Relaxed structures: Cmcm Zr3AlN(010) on Cmcm Nb2B3(010)

1 cell of Zr3AlN(010) on 3 of Nb2B3(010), with [100] along [100]; the film is strained by +4.3% and −1.8% in the plane and −0.5% along its normal. The learned potential PET-MAD placed the film on the substrate, for up to three pairs of terminations. DFT then relaxed up to 6 Å on each side of the interface, with the rest of the substrate held and the rest of the film rigid, and the same atoms of each slab alone.

The interface (4 Al, 36 B, 4 N, 24 Nb and 12 Zr atoms), relaxed in r2SCAN+rVV10:
80
Lattice="0 3.3017 0 -9.3698 0 0 0 0 43.2" pbc="T T F"
Nb -8.588 1.65 6.876
Nb -5.465 1.65 6.876
Nb -2.341 1.65 6.876
B -7.026 3.297 7.575
B -3.903 3.297 7.575
B -0.78 3.297 7.575
B -8.588 3.3 8.516
B -5.465 3.3 8.516
B -2.342 3.3 8.516
Nb -7.028 1.649 9.432
Nb -3.905 1.649 9.432
Nb -0.781 1.649 9.432
B -8.59 3.3 10.314
B -5.467 3.3 10.314
B -2.343 3.3 10.314
B -7.028 3.3 11.21
B -3.905 3.3 11.21
B -0.782 3.3 11.21
Nb -8.589 1.651 12.086
Nb -5.466 1.651 12.086
Nb -2.342 1.651 12.086
B -7.027 0 12.996
B -3.904 0 12.996
B -0.781 0 12.996
B -8.589 0 13.96
B -5.466 0 13.96
B -2.342 0 13.96
Nb -7.027 1.651 14.687
Nb -3.904 1.651 14.687
Nb -0.781 1.651 14.687
Nb -8.589 0 16.537
Nb -5.466 0 16.537
Nb -2.342 0 16.537
B -7.027 1.651 17.264
B -3.904 1.651 17.264
B -0.781 1.651 17.264
B -8.589 1.651 18.227
B -5.466 1.651 18.227
B -2.342 1.651 18.227
Nb -7.027 0 19.137
Nb -3.904 0 19.137
Nb -0.781 0 19.137
B -8.595 1.651 20.039
B -5.466 1.651 20.02
B -2.336 1.651 20.039
B -7.039 1.651 20.91
B -3.892 1.651 20.91
B -0.78 1.651 20.938
Nb -8.591 0 21.832
Nb -5.465 0 21.761
Nb -2.339 0 21.832
B -7.035 1.651 22.727
B -3.895 1.651 22.727
B -0.78 1.651 22.79
B -5.465 1.651 23.556
B -8.565 1.651 23.739
B -2.365 1.651 23.739
Nb -6.939 0 24.384
Nb -3.991 0 24.384
Nb -0.78 0.001 24.478
Zr -8.398 1.653 26.48
Zr -2.53 1.653 26.48
Zr -5.463 0.004 27.293
N -7.853 0.003 27.965
N -3.074 0.003 27.965
Zr -0.778 0.003 28.492
Zr -7.396 1.654 29.362
Zr -3.53 1.654 29.363
Al -5.463 0.003 30.839
Al -0.778 1.654 30.828
Zr -8.129 0.003 32.189
Zr -2.796 0.003 32.188
Zr -5.46 1.653 33.221
N -7.807 1.653 33.653
N -3.115 1.655 33.653
Zr -0.778 1.653 34.031
Zr -7.487 0.001 35.132
Zr -3.432 0.003 35.134
Al -0.775 0.005 36.331
Al -5.464 1.652 36.376

The strained slab of Cmcm Zr3AlN(010) alone (4 Al, 4 N and 12 Zr atoms), relaxed in r2SCAN+rVV10:
20
Lattice="0 3.3017 0 -9.3698 0 0 0 0 23.04" pbc="T T F"
Zr -8.334 1.658 6.643
Zr -2.576 1.658 6.643
Zr -5.455 0.007 7.521
N -7.847 0.007 7.954
N -3.063 0.007 7.954
Zr -0.77 0.007 8.563
Zr -7.415 1.658 9.439
Zr -3.495 1.658 9.439
Al -5.455 0.007 10.862
Al -0.77 1.658 10.902
Zr -8.122 0.008 12.237
Zr -2.789 0.008 12.236
Zr -5.452 1.658 13.268
N -7.799 1.658 13.7
N -3.107 1.659 13.7
Zr -0.77 1.657 14.078
Zr -7.479 0.006 15.179
Zr -3.425 0.007 15.181
Al -0.767 0.009 16.379
Al -5.456 1.656 16.423

The interface (4 Al, 36 B, 4 N, 24 Nb and 12 Zr atoms), relaxed in r2SCAN+rVV10:
80
Lattice="0 3.3017 0 -9.3698 0 0 0 0 43.2" pbc="T T F"
Nb -8.588 1.65 6.733
Nb -5.465 1.65 6.733
Nb -2.341 1.65 6.733
B -7.026 3.297 7.431
B -3.903 3.297 7.431
B -0.78 3.297 7.431
B -8.588 3.3 8.372
B -5.465 3.3 8.372
B -2.342 3.3 8.372
Nb -7.028 1.649 9.289
Nb -3.905 1.649 9.289
Nb -0.781 1.649 9.289
B -8.59 3.3 10.171
B -5.467 3.3 10.171
B -2.343 3.3 10.171
B -7.028 3.3 11.067
B -3.905 3.3 11.067
B -0.782 3.3 11.067
Nb -8.589 1.651 11.943
Nb -5.466 1.651 11.943
Nb -2.342 1.651 11.943
B -7.027 0 12.853
B -3.904 0 12.853
B -0.781 0 12.853
B -8.589 0 13.816
B -5.466 0 13.816
B -2.342 0 13.816
Nb -7.027 1.651 14.543
Nb -3.904 1.651 14.543
Nb -0.781 1.651 14.543
Nb -8.589 0 16.393
Nb -5.466 0 16.393
Nb -2.342 0 16.393
B -7.027 1.651 17.12
B -3.904 1.651 17.12
B -0.781 1.651 17.12
B -8.589 1.651 18.084
B -5.466 1.651 18.084
B -2.342 1.651 18.084
Nb -7.027 0 18.994
Nb -3.904 0 18.994
Nb -0.781 0 18.994
B -8.589 1.651 19.874
B -5.456 1.651 19.896
B -2.352 1.651 19.896
B -7.014 1.651 20.769
B -3.904 1.651 20.807
B -0.793 1.651 20.769
Nb -8.589 0 21.612
Nb -5.446 0 21.684
Nb -2.361 0 21.684
B -7.011 1.651 22.563
B -0.796 1.651 22.563
B -3.904 1.651 22.679
B -8.588 1.651 23.432
B -5.451 1.651 23.609
B -2.356 1.651 23.609
Nb -7.056 0 24.193
Nb -0.751 0 24.193
Nb -3.904 0 24.42
Al -8.588 1.651 25.736
Zr -5.841 1.651 26.392
Zr -1.965 1.651 26.392
N -6.18 0 28.033
Zr -3.902 0.001 27.965
N -1.624 0.001 28.033
Zr -8.588 0 28.051
Zr -6.048 1.651 29.493
Zr -1.757 1.652 29.494
Al -3.901 0.003 30.916
Al -8.587 1.651 30.891
Zr -6.588 3.301 32.306
Zr -1.223 3.301 32.308
Zr -3.9 1.65 33.315
N -6.23 1.649 33.755
N -1.572 1.65 33.753
Zr -8.586 1.648 34.149
Zr -1.878 0.001 35.226
Zr -5.929 3.299 35.221
Al -3.908 1.651 36.548

The strained slab of Cmcm Zr3AlN(010) alone (4 Al, 4 N and 12 Zr atoms), relaxed in r2SCAN+rVV10:
20
Lattice="0 3.3017 0 -9.3698 0 0 0 0 25.6" pbc="T T F"
Al -8.58 0.006 7.14
Zr -6.615 1.656 8.506
Zr -1.175 1.656 8.506
Zr -3.894 0.005 9.609
N -6.242 0.005 9.928
N -1.548 0.005 9.927
Zr -8.581 0.005 10.406
Zr -5.87 1.656 11.425
Zr -1.921 1.656 11.424
Al -3.894 0.007 12.813
Al -8.58 1.655 12.788
Zr -6.581 0.003 14.204
Zr -1.216 0.004 14.205
Zr -3.893 1.654 15.213
N -6.223 1.654 15.652
N -1.565 1.655 15.651
Zr -8.58 1.652 16.046
Zr -5.922 0.001 17.119
Zr -1.871 0.005 17.123
Al -3.901 1.655 18.446

The interface (4 Al, 36 B, 4 N, 24 Nb and 12 Zr atoms), relaxed in r2SCAN+rVV10:
80
Lattice="0 3.3017 0 -9.3698 0 0 0 0 43.2" pbc="T T F"
Nb -8.588 1.65 7.089
Nb -5.465 1.65 7.089
Nb -2.341 1.65 7.089
B -7.026 3.297 7.787
B -3.903 3.297 7.787
B -0.78 3.297 7.787
B -8.588 3.3 8.728
B -5.465 3.3 8.728
B -2.342 3.3 8.728
Nb -7.028 1.649 9.645
Nb -3.905 1.649 9.645
Nb -0.781 1.649 9.645
B -8.59 3.3 10.526
B -5.467 3.3 10.526
B -2.343 3.3 10.526
B -7.028 3.3 11.422
B -3.905 3.3 11.422
B -0.782 3.3 11.422
Nb -8.589 1.651 12.298
Nb -5.466 1.651 12.298
Nb -2.342 1.651 12.298
B -7.027 0 13.209
B -3.904 0 13.209
B -0.781 0 13.209
B -8.589 0 14.172
B -5.466 0 14.172
B -2.342 0 14.172
Nb -7.027 1.651 14.899
Nb -3.904 1.651 14.899
Nb -0.781 1.651 14.899
Nb -8.589 0 16.749
Nb -5.466 0 16.749
Nb -2.342 0 16.749
B -7.027 1.651 17.476
B -3.904 1.651 17.476
B -0.781 1.651 17.476
B -8.589 1.651 18.439
B -5.466 1.651 18.439
B -2.342 1.651 18.439
Nb -7.027 0 19.35
Nb -3.904 0 19.35
Nb -0.781 0 19.35
B -5.474 1.65 20.247
B -2.341 1.651 20.233
B -8.585 1.658 20.253
B -7.034 1.659 21.148
B -3.912 1.651 21.119
B -0.772 1.656 21.128
Nb -5.484 0.001 22.033
Nb -2.339 0.002 21.979
Nb -8.583 0.021 22.052
B -3.909 1.627 22.923
B -7.031 1.672 23.015
B -0.778 1.682 22.954
B -2.345 1.649 23.809
B -8.603 1.699 23.921
B -5.455 1.655 23.882
Nb -0.873 0.059 24.615
Nb -3.832 3.249 24.558
Nb -7.021 0.055 24.746
Al -8.899 1.8 26.272
Al -4.994 1.184 26.389
Zr -2.506 2.191 27.284
Zr -6.751 2.467 27.825
Zr -0.042 0.568 28.695
N -2.398 0.576 28.871
N -7.086 0.74 29.243
Zr -4.667 0.678 29.517
Zr -2.078 2.272 30.419
Zr -7.412 2.341 30.651
Al -0.068 0.669 31.829
Al -4.753 2.317 31.945
Zr -6.718 0.666 33.357
Zr -2.794 0.664 33.362
Zr -0.067 2.316 34.14
N -7.195 2.319 34.83
N -2.314 2.316 34.834
Zr -4.761 2.314 35.253
Zr -7.712 0.67 36.164
Zr -1.8 0.666 36.166

The strained slab of Cmcm Zr3AlN(010) alone (4 Al, 4 N and 12 Zr atoms), relaxed in r2SCAN+rVV10:
20
Lattice="0 3.3017 0 -9.3698 0 0 0 0 23.04" pbc="T T F"
Al -4.825 0.854 6.55
Al -0.141 2.505 6.708
Zr -6.799 2.505 7.868
Zr -2.852 2.505 7.869
Zr -0.141 0.854 8.951
N -7.158 0.854 9.312
N -2.494 0.854 9.314
Zr -4.826 0.854 9.808
Zr -7.496 2.505 10.805
Zr -2.155 2.505 10.806
Al -0.14 0.856 12.088
Al -4.825 2.504 12.203
Zr -6.789 0.853 13.616
Zr -2.866 0.852 13.621
Zr -0.139 2.504 14.398
N -7.267 2.506 15.088
N -2.386 2.503 15.092
Zr -4.833 2.502 15.511
Zr -7.783 0.858 16.423
Zr -1.871 0.853 16.424
